Relaxed structures from a DFT study of a Ga dangling bond (backed by three N) near the interface of SiO2 on the polar faces of Al0.25Ga0.75N

They can include metastable forms and reference structures, such as a clean host or a free molecule. Learned potentials proposed many of the starting structures, and made any amorphous part.

A reaction's end (Al20Ga59H7N75O73Si33, net moment 1 μB), relaxed in HSE06:
267
Lattice="11.4786 0 0 -0.4415 11.4701 0 0.8757 -0.6175 24.9292" pbc="T T T"
N 2.291 8.83 0.443
N 8.483 7.172 0.493
N 4.611 11.053 0.589
N 9.39 4.149 0.682
N 6.231 4.883 0.743
N 3.285 5.706 0.713
N 0.15 6.436 0.701
N 5.413 7.923 0.684
N 1.022 3.383 0.848
N 10.744 9.554 0.841
N 7.77 10.312 0.848
N 1.868 0.404 0.868
N 10.359 1.128 0.933
N 7.212 1.895 0.871
N 4.122 2.684 0.954
Ga 10.283 7.704 1.23
Ga 4.083 9.289 1.212
Ga 3.732 0.838 1.313
Ga 11.143 4.688 1.333
Ga 8.018 5.399 1.25
Ga 1.911 7.022 1.259
Ga 7.207 8.503 1.307
Al 1.041 10.055 1.276
Ga 6.779 0.076 1.351
Ga 8.998 2.386 1.406
Ga 2.775 3.964 1.42
Al 5.009 6.163 1.369
Al 9.475 10.846 1.431
Al 0.58 1.646 1.459
Ga 5.896 3.161 1.499
N 8.02 5.439 3.236
N 1.958 7.002 3.242
N 10.259 7.71 3.204
N 4.093 9.217 3.209
N 1.087 9.973 3.192
N 6.758 0.079 3.298
N 3.712 0.844 3.283
N 0.613 1.635 3.32
N 8.958 2.398 3.347
N 11.154 4.68 3.276
N 4.993 6.208 3.267
N 7.145 8.474 3.251
N 9.43 10.784 3.303
N 5.894 3.197 3.409
N 2.793 3.987 3.352
Ga 1.936 0.316 3.869
Ga 10.308 1.114 3.917
Ga 4.106 2.646 3.94
Ga 1.016 3.43 3.939
Ga 9.378 4.202 3.919
Al 6.304 4.967 3.914
Al 3.249 5.739 3.896
Ga 0.15 6.471 3.861
Ga 8.499 7.212 3.886
Al 5.408 7.977 3.855
Al 2.37 8.748 3.867
Ga 10.767 9.489 3.851
Ga 7.644 10.264 3.905
Ga 4.558 11.009 3.91
Ga 7.194 1.864 3.962
N 1.92 0.326 5.815
N 6.306 4.962 5.808
N 3.218 5.742 5.792
N 0.167 6.438 5.829
N 8.505 7.233 5.837
N 5.397 8.013 5.763
N 2.388 8.727 5.785
N 10.755 9.497 5.797
N 10.298 1.101 5.851
N 7.172 1.829 5.896
N 4.095 2.638 5.878
N 0.979 3.436 5.869
N 9.425 4.205 5.866
N 7.604 10.297 5.859
N 4.578 10.996 5.874
Ga 0.596 1.612 6.448
Ga 8.963 2.387 6.442
Ga 2.766 3.953 6.449
Al 11.168 4.689 6.446
Al 1.912 6.969 6.394
Ga 10.288 7.724 6.444
Al 4.122 9.237 6.434
Ga 1.04 10.009 6.434
Ga 9.411 10.768 6.427
Al 6.747 0.075 6.467
Ga 3.681 0.83 6.466
Ga 5.876 3.177 6.479
Ga 8.058 5.452 6.503
Ga 4.989 6.237 6.494
Ga 7.154 8.494 6.479
N 11.167 4.657 8.334
N 1.912 6.944 8.275
N 4.157 9.208 8.341
N 6.739 0.094 8.361
N 3.649 0.869 8.427
N 0.622 1.564 8.392
N 8.956 2.374 8.363
N 5.842 3.213 8.434
N 2.794 3.91 8.383
N 10.26 7.743 8.389
N 7.115 8.466 8.442
N 1.042 10.062 8.396
N 9.412 10.755 8.363
N 8.01 5.426 8.457
N 5.035 6.233 8.48
Ga 10.285 1.087 8.949
Al 4.096 2.668 8.932
Ga 0.138 6.462 8.941
Ga 2.361 8.713 8.916
Al 1.919 0.339 8.989
Ga 7.185 1.895 9.006
Ga 1.022 3.374 9.003
Ga 9.393 4.154 8.991
Ga 3.234 5.696 9.045
Ga 10.745 9.513 9.031
Ga 7.632 10.267 8.979
Ga 4.543 11.008 8.993
Al 6.288 4.941 9.123
Ga 8.493 7.224 9.078
Al 5.401 7.99 9.134
N 4.067 2.688 10.784
N 2.342 8.666 10.827
N 1.931 0.348 10.938
N 10.276 1.1 10.855
N 9.413 4.094 10.922
N 0.148 6.465 10.855
N 7.662 10.28 10.896
N 7.242 1.899 10.95
N 0.972 3.293 10.964
N 3.186 5.706 10.991
N 8.502 7.224 11.02
N 10.775 9.55 11.034
N 4.511 10.995 10.986
N 6.293 4.916 11.087
N 5.33 8.063 11.121
Ga 3.731 0.932 11.352
Ga 11.182 4.668 11.392
Ga 6.762 0.103 11.5
Al 0.524 1.52 11.518
Al 9.002 2.347 11.533
Al 1.863 6.952 11.511
Ga 1.127 9.995 11.452
Ga 9.399 10.814 11.506
Ga 5.812 3.067 11.584
Ga 2.745 3.892 11.631
Ga 8.126 5.401 11.626
Ga 10.305 7.717 11.688
Ga 7.19 8.531 11.662
Al 3.916 9.3 11.659
Ga 4.934 6.207 11.784
O 11.721 0.963 13.145
O 5.191 2.098 13.081
O 2.815 9.65 13.134
O 9.329 2.151 13.228
H 2.732 3.753 13.16
H 10.461 7.788 13.218
O 6.929 -0.084 13.267
O 11.363 5.148 13.293
O 8.712 5.249 13.349
H 0.601 5.809 13.422
O 7.541 8.917 13.426
O 4.984 6.093 13.623
O 9.085 11.052 13.689
Si 10.309 1.084 13.922
Si 7.505 10.41 14.008
Si 9.99 5.241 14.269
Si 5.289 2.335 14.678
Si 3.072 9.3 14.733
O 6.431 3.497 14.869
O 3.403 7.747 14.885
Si 4.203 6.356 15.004
O 4.386 10.17 15.007
O 3.798 2.73 15.183
O 10.206 3.978 15.211
O 3.027 5.238 15.233
O 10.109 6.552 15.216
O 10.663 1.454 15.459
O 6.97 10.492 15.541
O 5.734 1.09 15.598
O 1.203 3.243 15.672
Si 2.742 3.759 15.829
O 1.87 9.584 15.797
Si 5.448 10.986 15.889
Si 11.126 2.924 16.003
O 7.842 5.564 15.963
Si 7.189 4.059 16.175
O 5.152 6.46 16.359
Si 8.982 6.689 16.367
O 8.66 8.275 16.57
O 10.918 9.689 16.68
O 8.229 2.987 16.785
Si 0.982 9.426 17.155
O 6.046 4.221 17.31
O 3.01 3.824 17.398
Si 9.483 9.418 17.399
O 5.039 10.638 17.404
O 10.706 3.042 17.571
Si 5.657 5.73 17.739
O 8.596 10.746 17.694
O 9.535 6.207 17.803
O 1.085 7.97 17.916
Si 9.164 2.955 18.117
O 1.456 10.566 18.227
O 6.987 6.276 18.549
Si 3.158 4.636 18.764
O 4.432 5.643 18.775
O 8.989 1.591 18.935
O 9.895 8.924 18.886
Si 5.438 -0.405 18.956
Si 8.513 0.06 19.038
O 1.861 5.579 18.964
Si 8.498 5.779 18.977
O 4.514 0.921 19.13
O 8.687 4.17 19.093
O 6.944 0.023 19.291
Si 1.414 7.101 19.273
Si 1.716 -0.352 19.752
O 3.396 3.453 19.822
O 4.499 9.763 19.808
O 2.119 1.198 19.956
O 2.647 7.85 19.992
Si 3.598 1.876 20.085
Si 9.998 9.848 20.221
O 11.227 10.882 20.186
O 8.962 6.499 20.335
O 11.626 6.906 20.289
O 8.702 10.785 20.33
Si 3.307 9.134 20.716
O 2.183 10.292 20.797
Si 10.245 7.136 21.092
O 10.113 8.727 21.355
O 4.341 1.907 21.512
O 5.781 -0.248 22.105
O 3.647 8.671 22.24
Si 5.238 1.165 22.607
O 10.137 6.473 22.598
O 5.361 4.206 23.218
O 1.572 7.303 23.238
O 6.151 8.633 23.165
O 11.481 4.269 23.288
O 2.76 4.701 23.337
O 6.428 1.945 23.384
O 10.199 1.915 23.38
O 8.78 4.103 23.38
O 7.406 6.256 23.396
O 1.54 0.867 23.509
O 4.679 6.612 23.542
Si 2.705 8.376 23.548
Ga 6.013 10.369 23.533
O 8.197 -0.568 23.583
O 8.731 8.328 23.566
O 10.328 10.347 23.643
O 4.116 0.657 23.739
Ga 7.018 3.719 23.725
Ga 1.195 5.564 23.677
Si 8.96 6.745 23.685
O 2.008 9.857 23.674
Si 10.206 3.458 23.796
Si 4.207 5.077 23.841
Si 6.153 7.231 23.838
Ga 11.273 0.59 23.884
Si 2.711 -0.062 24.041
Si 8.856 9.851 24.012
H 8.049 1.247 24.777
H 1.924 2.742 24.754
H 11.564 9.037 24.751
H 5.095 2.103 24.872
